Relaxed surfaces of Ga7Zn2Ni9 (Cmmm)

Miller indices refer to the conventional cell with roughly a = 12.2 Å, b = 12.2 Å, c = 2.9 Å. A slab's termination, or an adsorbate's site, needn't be the most stable one. Unless it was free, the lattice is the bulk crystal's, which may come from another functional.

A (331) slab (35 Ga, 45 Ni and 10 Zn atoms), relaxed in r2SCAN:
90
Lattice="8.627 0 0 0.0004 12.1838 0 0 0 22.1786" pbc="T T F"
Ga 0.018 10.127 6.846
Ga 0.019 1.996 6.854
Ga 5.722 2.001 6.872
Ga 2.9 6.035 6.914
Ga 8.583 6.069 6.85
Ga 2.859 10.142 6.875
Ga 5.748 10.081 6.927
Zn 2.882 2.018 6.971
Zn 5.767 6.107 6.957
Ni 4.331 4.037 7.148
Ni 1.38 4.068 7.125
Ni 1.449 8.084 7.142
Ni 4.227 8.123 7.142
Ni 7.263 8.135 7.117
Ni 1.38 12.134 7.129
Ni 7.174 12.152 7.133
Ni 7.226 3.995 7.151
Ni 4.386 12.115 7.155
Ga 5.741 4.025 9.038
Ni 1.395 6.078 9.045
Zn 5.758 8.118 9.045
Ga 2.868 12.154 9.007
Ni 1.412 1.979 9.077
Ni 4.348 1.967 9.118
Ni 7.178 1.989 9.099
Ga 0.015 4.02 9.069
Zn 2.868 4.037 9.075
Ni 7.209 6.043 9.095
Ni 4.331 6.065 9.068
Ga 2.881 8.063 9.09
Ga 8.614 8.094 9.057
Ni 1.441 10.11 9.133
Ni 4.258 10.129 9.105
Ni 7.241 10.137 9.067
Ga 5.759 12.109 9.095
Ga 8.626 12.149 9.054
Ga 0 1.992 11.089
Ga 2.864 2.022 11.058
Ga 5.762 1.962 11.12
Ni 1.401 4.002 11.1
Ni 4.371 4.005 11.1
Ni 7.167 4.031 11.094
Zn 2.863 6.044 11.082
Ga 0.033 6.05 11.077
Ga 5.73 6.075 11.054
Ni 1.414 8.111 11.088
Ni 4.313 8.084 11.089
Ni 7.213 8.056 11.091
Ga 2.896 10.092 11.125
Zn 5.764 10.124 11.096
Ga 8.593 10.118 11.102
Ni 1.46 12.136 11.084
Ni 4.256 12.163 11.078
Ni 7.226 12.165 11.079
Ni 7.185 6.057 13.045
Ni 1.448 1.995 13.079
Ni 4.278 2.017 13.06
Ni 7.214 2.005 13.102
Ga 0.001 4.019 13.125
Ga 2.868 4.059 13.084
Ni 1.385 6.031 13.112
Ni 4.369 6.039 13.074
Zn 2.868 8.049 13.133
Ga 0.012 8.074 13.121
Ga 5.745 8.105 13.088
Ni 1.417 10.125 13.083
Ni 4.295 10.103 13.11
Ni 7.231 10.089 13.134
Ga 2.886 12.143 13.141
Zn 5.758 12.131 13.104
Ga 8.611 12.148 13.11
Ga 5.758 4.014 13.171
Ni 1.453 4.015 15.045
Ni 7.247 4.034 15.05
Ni 4.24 4.053 15.024
Ni 4.4 8.045 15.037
Ni 7.178 8.083 15.036
Ni 4.295 12.13 15.03
Ni 1.4 12.173 15.027
Ni 1.363 8.033 15.061
Ni 7.246 12.1 15.053
Zn 5.744 1.966 15.208
Zn 2.86 10.061 15.222
Ga 2.904 1.983 15.307
Ga 8.607 1.988 15.324
Ga 5.768 6.026 15.303
Ga 8.609 6.041 15.332
Ga 2.879 6.087 15.251
Ga 0.043 10.099 15.329
Ga 5.726 10.133 15.265

A (331) slab with H added as an adsorbate (35 Ga, 1 H, 45 Ni and 10 Zn atoms), relaxed in r2SCAN with the first 54 atoms held:
91
Lattice="8.627 0 0 0.0004 12.1838 0 0 0 22.1786" pbc="T T F"
Ga 0.019 1.996 5.604
Ga 5.722 2.001 5.622
Ga 8.583 6.069 5.6
Ga 0.018 10.127 5.596
Ga 2.859 10.142 5.625
Zn 2.882 2.018 5.721
Ga 2.9 6.035 5.664
Zn 5.767 6.107 5.707
Ga 5.748 10.081 5.677
Ni 4.331 4.037 5.898
Ni 7.226 3.995 5.901
Ni 1.38 4.068 5.875
Ni 1.449 8.084 5.892
Ni 4.227 8.123 5.892
Ni 7.263 8.135 5.867
Ni 1.38 12.134 5.879
Ni 4.386 12.115 5.905
Ni 7.174 12.152 5.883
Ni 1.412 1.979 7.827
Ni 7.178 1.989 7.849
Ga 0.015 4.02 7.819
Zn 2.868 4.037 7.825
Ga 5.741 4.025 7.788
Ni 7.209 6.043 7.845
Ni 1.395 6.078 7.795
Ni 4.331 6.065 7.818
Ga 2.881 8.063 7.84
Zn 5.758 8.118 7.795
Ga 8.614 8.094 7.807
Ni 7.241 10.137 7.817
Ga 5.759 12.109 7.845
Ga 8.626 12.149 7.804
Ga 2.868 12.154 7.757
Ni 4.348 1.967 7.868
Ni 1.441 10.11 7.883
Ni 4.258 10.129 7.855
Ga 0 1.992 9.839
Ga 2.864 2.022 9.808
Ni 1.401 4.002 9.85
Ni 7.167 4.031 9.844
Zn 2.863 6.044 9.832
Ga 0.033 6.05 9.827
Ga 5.73 6.075 9.804
Ni 1.414 8.111 9.838
Ni 4.313 8.084 9.839
Ni 7.213 8.056 9.841
Zn 5.764 10.124 9.846
Ni 1.46 12.136 9.834
Ni 4.256 12.163 9.828
Ni 7.226 12.165 9.829
Ga 5.762 1.962 9.87
Ni 4.371 4.005 9.85
Ga 2.896 10.092 9.875
Ga 8.593 10.118 9.852
Ni 1.445 2.017 11.825
Ni 4.288 2.019 11.813
Ni 4.383 6.031 11.84
Ni 7.174 6.047 11.812
Ga 5.745 8.122 11.837
Ni 1.418 10.127 11.82
Ni 7.204 2.007 11.855
Ga 5.758 4.007 11.863
Ga 8.607 4.019 11.917
Ga 2.888 4.059 11.878
Ni 1.381 6.017 11.861
Zn 2.862 8.043 11.874
Ga 0.018 8.069 11.866
Ni 4.284 10.107 11.867
Ni 7.24 10.093 11.884
Zn 5.758 12.126 11.855
Ga 2.877 12.151 11.88
Ga 8.618 12.156 11.852
Ni 1.401 0.007 13.772
Ni 1.453 4.019 13.81
Ni 4.383 4.088 13.826
Ni 7.106 4.071 13.849
Ni 1.369 8.033 13.807
Ni 4.368 8.094 13.781
Ni 7.203 8.128 13.784
Ni 4.272 12.13 13.771
Ni 7.265 12.101 13.797
Zn 5.747 1.897 13.968
Ga 2.91 2.002 14.029
Ga 2.885 6.091 13.987
Ga 5.773 6.153 14.016
Zn 2.838 10.08 13.974
Ga 5.727 10.153 14.002
Ga 8.598 2.008 14.05
Ga 8.604 6.044 14.069
Ga 0.062 10.113 14.076
H 5.734 3.676 14.746

A (331) slab with H added as an adsorbate (35 Ga, 1 H, 45 Ni and 10 Zn atoms), relaxed in r2SCAN with the first 54 atoms held:
91
Lattice="8.627 0 0 0.0004 12.1838 0 0 0 22.1786" pbc="T T F"
Ga 0.019 1.996 5.604
Ga 5.722 2.001 5.622
Ga 8.583 6.069 5.6
Ga 0.018 10.127 5.596
Ga 2.859 10.142 5.625
Zn 2.882 2.018 5.721
Ga 2.9 6.035 5.664
Zn 5.767 6.107 5.707
Ga 5.748 10.081 5.677
Ni 4.331 4.037 5.898
Ni 7.226 3.995 5.901
Ni 1.38 4.068 5.875
Ni 1.449 8.084 5.892
Ni 4.227 8.123 5.892
Ni 7.263 8.135 5.867
Ni 1.38 12.134 5.879
Ni 4.386 12.115 5.905
Ni 7.174 12.152 5.883
Ni 1.412 1.979 7.827
Ni 7.178 1.989 7.849
Ga 0.015 4.02 7.819
Zn 2.868 4.037 7.825
Ga 5.741 4.025 7.788
Ni 7.209 6.043 7.845
Ni 1.395 6.078 7.795
Ni 4.331 6.065 7.818
Ga 2.881 8.063 7.84
Zn 5.758 8.118 7.795
Ga 8.614 8.094 7.807
Ni 7.241 10.137 7.817
Ga 5.759 12.109 7.845
Ga 8.626 12.149 7.804
Ga 2.868 12.154 7.757
Ni 4.348 1.967 7.868
Ni 1.441 10.11 7.883
Ni 4.258 10.129 7.855
Ga 0 1.992 9.839
Ga 2.864 2.022 9.808
Ni 1.401 4.002 9.85
Ni 7.167 4.031 9.844
Zn 2.863 6.044 9.832
Ga 0.033 6.05 9.827
Ga 5.73 6.075 9.804
Ni 1.414 8.111 9.838
Ni 4.313 8.084 9.839
Ni 7.213 8.056 9.841
Zn 5.764 10.124 9.846
Ni 1.46 12.136 9.834
Ni 4.256 12.163 9.828
Ni 7.226 12.165 9.829
Ga 5.762 1.962 9.87
Ni 4.371 4.005 9.85
Ga 2.896 10.092 9.875
Ga 8.593 10.118 9.852
Ni 1.446 1.973 11.821
Ni 4.29 2.01 11.811
Ni 7.205 2.01 11.849
Ga 2.861 4.047 11.829
Ni 4.356 6.034 11.83
Ni 7.193 6.055 11.801
Ga 5.742 8.089 11.837
Ni 1.414 10.145 11.828
Zn 5.766 12.132 11.809
Ga 0.01 4.013 11.868
Ga 5.757 4.02 11.916
Ni 1.391 6.032 11.85
Ga 0.021 8.081 11.868
Zn 2.864 8.061 11.876
Ni 4.311 10.116 11.867
Ni 7.218 10.091 11.89
Ga 2.906 12.14 11.946
Ga 8.583 12.147 11.887
Ni 1.452 3.999 13.791
Ni 4.227 4.045 13.764
Ni 7.261 4.036 13.788
Ni 1.372 8.028 13.81
Ni 4.372 8.001 13.784
Ni 7.201 8.046 13.78
Ni 4.444 12.097 13.819
Ni 1.362 12.169 13.786
Ni 7.141 12.069 13.858
Ga 2.905 1.955 14.025
Zn 5.747 2.048 13.961
Ga 5.768 6.008 14.046
Ga 2.862 6.067 14.001
Ga 5.731 10.013 13.987
Zn 2.865 10.062 13.952
Ga 8.598 1.979 14.057
Ga 0.001 6.028 14.08
Ga 0.038 10.089 14.07
H 5.766 0.31 14.749

A (331) slab with CH3 added as an adsorbate (1 C, 35 Ga, 3 H, 45 Ni and 10 Zn atoms), relaxed in r2SCAN with the first 54 atoms held:
94
Lattice="8.627 0 0 0.0004 12.1838 0 0 0 22.1786" pbc="T T F"
Ga 0.019 1.996 5.604
Ga 5.722 2.001 5.622
Ga 8.583 6.069 5.6
Ga 0.018 10.127 5.596
Ga 2.859 10.142 5.625
Zn 2.882 2.018 5.721
Ga 2.9 6.035 5.664
Zn 5.767 6.107 5.707
Ga 5.748 10.081 5.677
Ni 4.331 4.037 5.898
Ni 7.226 3.995 5.901
Ni 1.38 4.068 5.875
Ni 1.449 8.084 5.892
Ni 4.227 8.123 5.892
Ni 7.263 8.135 5.867
Ni 1.38 12.134 5.879
Ni 4.386 12.115 5.905
Ni 7.174 12.152 5.883
Ni 1.412 1.979 7.827
Ni 7.178 1.989 7.849
Ga 0.015 4.02 7.819
Zn 2.868 4.037 7.825
Ga 5.741 4.025 7.788
Ni 7.209 6.043 7.845
Ni 1.395 6.078 7.795
Ni 4.331 6.065 7.818
Ga 2.881 8.063 7.84
Zn 5.758 8.118 7.795
Ga 8.614 8.094 7.807
Ni 7.241 10.137 7.817
Ga 5.759 12.109 7.845
Ga 8.626 12.149 7.804
Ga 2.868 12.154 7.757
Ni 4.348 1.967 7.868
Ni 1.441 10.11 7.883
Ni 4.258 10.129 7.855
Ga 0 1.992 9.839
Ga 2.864 2.022 9.808
Ni 1.401 4.002 9.85
Ni 7.167 4.031 9.844
Zn 2.863 6.044 9.832
Ga 0.033 6.05 9.827
Ga 5.73 6.075 9.804
Ni 1.414 8.111 9.838
Ni 4.313 8.084 9.839
Ni 7.213 8.056 9.841
Zn 5.764 10.124 9.846
Ni 1.46 12.136 9.834
Ni 4.256 12.163 9.828
Ni 7.226 12.165 9.829
Ga 5.762 1.962 9.87
Ni 4.371 4.005 9.85
Ga 2.896 10.092 9.875
Ga 8.593 10.118 9.852
Ni 1.459 1.984 11.847
Ni 4.264 2.005 11.825
Ni 7.224 1.995 11.844
Ga 2.868 4.088 11.829
Ni 4.383 6.054 11.827
Ni 7.185 6.065 11.781
Ga 5.76 8.121 11.822
Ni 1.427 10.129 11.833
Ga 5.766 4.012 11.902
Ga 8.622 4.019 11.865
Ni 1.369 6.046 11.866
Zn 2.867 8.049 11.877
Ga 8.625 8.091 11.857
Ni 4.286 10.102 11.852
Ni 7.233 10.13 11.862
Ga 2.89 12.134 11.887
Zn 5.717 12.144 11.928
Ga 0.029 12.156 11.908
Ni 1.414 4.094 13.79
Ni 4.288 4.132 13.763
Ni 7.234 4.065 13.791
Ni 1.342 8.054 13.793
Ni 4.425 8.069 13.764
Ni 7.175 8.109 13.778
Ni 7.276 12.119 13.814
Ni 4.136 0.029 13.918
Ni 1.511 0.068 13.898
Zn 5.746 1.991 13.928
Zn 2.863 10.017 13.938
Ga 5.732 10.172 13.948
Ga 2.896 2.168 13.96
Ga 2.88 6.133 13.981
Ga 0.034 10.117 14.029
Ga 8.596 2.029 14.057
Ga 5.787 6.068 14.056
Ga 8.588 6.08 14.082
C 2.911 11.667 15.559
H 2.017 0 15.946
H 3.777 0.017 15.986
H 2.908 10.677 16.034

A (331) slab with CH3 added as an adsorbate (1 C, 35 Ga, 3 H, 45 Ni and 10 Zn atoms), relaxed in r2SCAN with the first 54 atoms held:
94
Lattice="8.627 0 0 0.0004 12.1838 0 0 0 22.1786" pbc="T T F"
Ga 0.019 1.996 5.604
Ga 5.722 2.001 5.622
Ga 8.583 6.069 5.6
Ga 0.018 10.127 5.596
Ga 2.859 10.142 5.625
Zn 2.882 2.018 5.721
Ga 2.9 6.035 5.664
Zn 5.767 6.107 5.707
Ga 5.748 10.081 5.677
Ni 4.331 4.037 5.898
Ni 7.226 3.995 5.901
Ni 1.38 4.068 5.875
Ni 1.449 8.084 5.892
Ni 4.227 8.123 5.892
Ni 7.263 8.135 5.867
Ni 1.38 12.134 5.879
Ni 4.386 12.115 5.905
Ni 7.174 12.152 5.883
Ni 1.412 1.979 7.827
Ni 7.178 1.989 7.849
Ga 0.015 4.02 7.819
Zn 2.868 4.037 7.825
Ga 5.741 4.025 7.788
Ni 7.209 6.043 7.845
Ni 1.395 6.078 7.795
Ni 4.331 6.065 7.818
Ga 2.881 8.063 7.84
Zn 5.758 8.118 7.795
Ga 8.614 8.094 7.807
Ni 7.241 10.137 7.817
Ga 5.759 12.109 7.845
Ga 8.626 12.149 7.804
Ga 2.868 12.154 7.757
Ni 4.348 1.967 7.868
Ni 1.441 10.11 7.883
Ni 4.258 10.129 7.855
Ga 0 1.992 9.839
Ga 2.864 2.022 9.808
Ni 1.401 4.002 9.85
Ni 7.167 4.031 9.844
Zn 2.863 6.044 9.832
Ga 0.033 6.05 9.827
Ga 5.73 6.075 9.804
Ni 1.414 8.111 9.838
Ni 4.313 8.084 9.839
Ni 7.213 8.056 9.841
Zn 5.764 10.124 9.846
Ni 1.46 12.136 9.834
Ni 4.256 12.163 9.828
Ni 7.226 12.165 9.829
Ga 5.762 1.962 9.87
Ni 4.371 4.005 9.85
Ga 2.896 10.092 9.875
Ga 8.593 10.118 9.852
Ni 1.429 1.992 11.831
Ni 4.298 2.013 11.818
Ni 7.214 2.01 11.839
Ga 2.868 4.034 11.828
Ni 4.357 6.053 11.838
Ni 7.189 6.094 11.79
Ni 1.427 10.144 11.824
Zn 5.775 12.123 11.837
Ga 8.593 12.14 11.847
Ga 5.772 4.029 11.902
Ga 8.619 4.035 11.862
Ni 1.396 6.047 11.876
Ga 0.067 8.08 11.949
Zn 2.868 8.065 11.875
Ga 5.694 8.106 11.909
Ni 4.285 10.12 11.852
Ni 7.23 10.051 11.861
Ga 2.885 12.159 11.883
Ni 1.414 3.962 13.787
Ni 4.292 3.987 13.761
Ni 7.243 4.029 13.794
Ni 7.173 8.089 13.794
Ni 4.323 12.137 13.755
Ni 7.24 12.094 13.798
Ni 1.379 12.171 13.756
Ga 2.88 5.918 13.912
Ni 4.246 7.985 13.919
Zn 2.856 10.133 13.939
Ga 2.901 1.96 14.04
Zn 5.77 1.95 13.962
Ga 5.773 6.018 14.031
Ni 1.535 7.973 13.956
Ga 0.035 10.086 14.018
Ga 5.729 10.125 13.959
Ga 8.586 1.97 14.075
Ga 8.605 6.038 14.057
C 2.888 8.558 15.565
H 3.789 8.038 15.933
H 2.029 8.01 15.985
H 2.888 9.538 16.062

A (331) slab with CH3 added as an adsorbate (1 C, 35 Ga, 3 H, 45 Ni and 10 Zn atoms), relaxed in r2SCAN with the first 54 atoms held:
94
Lattice="8.627 0 0 0.0004 12.1838 0 0 0 22.1786" pbc="T T F"
Ga 0.019 1.996 5.604
Ga 5.722 2.001 5.622
Ga 8.583 6.069 5.6
Ga 0.018 10.127 5.596
Ga 2.859 10.142 5.625
Zn 2.882 2.018 5.721
Ga 2.9 6.035 5.664
Zn 5.767 6.107 5.707
Ga 5.748 10.081 5.677
Ni 4.331 4.037 5.898
Ni 7.226 3.995 5.901
Ni 1.38 4.068 5.875
Ni 1.449 8.084 5.892
Ni 4.227 8.123 5.892
Ni 7.263 8.135 5.867
Ni 1.38 12.134 5.879
Ni 4.386 12.115 5.905
Ni 7.174 12.152 5.883
Ni 1.412 1.979 7.827
Ni 7.178 1.989 7.849
Ga 0.015 4.02 7.819
Zn 2.868 4.037 7.825
Ga 5.741 4.025 7.788
Ni 7.209 6.043 7.845
Ni 1.395 6.078 7.795
Ni 4.331 6.065 7.818
Ga 2.881 8.063 7.84
Zn 5.758 8.118 7.795
Ga 8.614 8.094 7.807
Ni 7.241 10.137 7.817
Ga 5.759 12.109 7.845
Ga 8.626 12.149 7.804
Ga 2.868 12.154 7.757
Ni 4.348 1.967 7.868
Ni 1.441 10.11 7.883
Ni 4.258 10.129 7.855
Ga 0 1.992 9.839
Ga 2.864 2.022 9.808
Ni 1.401 4.002 9.85
Ni 7.167 4.031 9.844
Zn 2.863 6.044 9.832
Ga 0.033 6.05 9.827
Ga 5.73 6.075 9.804
Ni 1.414 8.111 9.838
Ni 4.313 8.084 9.839
Ni 7.213 8.056 9.841
Zn 5.764 10.124 9.846
Ni 1.46 12.136 9.834
Ni 4.256 12.163 9.828
Ni 7.226 12.165 9.829
Ga 5.762 1.962 9.87
Ni 4.371 4.005 9.85
Ga 2.896 10.092 9.875
Ga 8.593 10.118 9.852
Ni 1.45 1.981 11.821
Ni 4.278 2.012 11.812
Ga 2.862 4.065 11.827
Ni 4.37 6.039 11.827
Ni 7.19 6.058 11.792
Ga 5.752 8.101 11.829
Ni 1.423 10.138 11.833
Ga 8.616 12.148 11.841
Ni 7.214 1.992 11.852
Ga 0.001 4.011 11.873
Ga 5.765 4.016 11.911
Ni 1.378 6.032 11.861
Zn 2.864 8.046 11.878
Ga 0.014 8.083 11.87
Ni 4.294 10.107 11.859
Ni 7.234 10.105 11.874
Ga 2.919 12.138 11.934
Zn 5.73 12.135 11.898
Ni 1.441 4.032 13.795
Ni 7.244 4.033 13.798
Ni 4.249 4.053 13.757
Ni 1.36 8.019 13.812
Ni 4.404 8.037 13.77
Ni 7.184 8.074 13.783
Ni 7.284 12.093 13.789
Ni 1.376 12.175 13.76
Zn 5.749 1.979 13.921
Zn 2.853 10.026 13.944
Ga 5.744 10.105 13.945
Ga 2.883 2.014 13.983
Ga 2.883 6.086 13.996
Ni 4.298 12.116 14.006
Ga 8.607 1.994 14.079
Ga 5.769 6.023 14.054
Ga 8.602 6.039 14.081
Ga 0.05 10.086 14.081
C 4.299 12.128 15.987
H 4.798 0.837 16.367
H 4.815 11.259 16.392
H 3.272 12.125 16.351
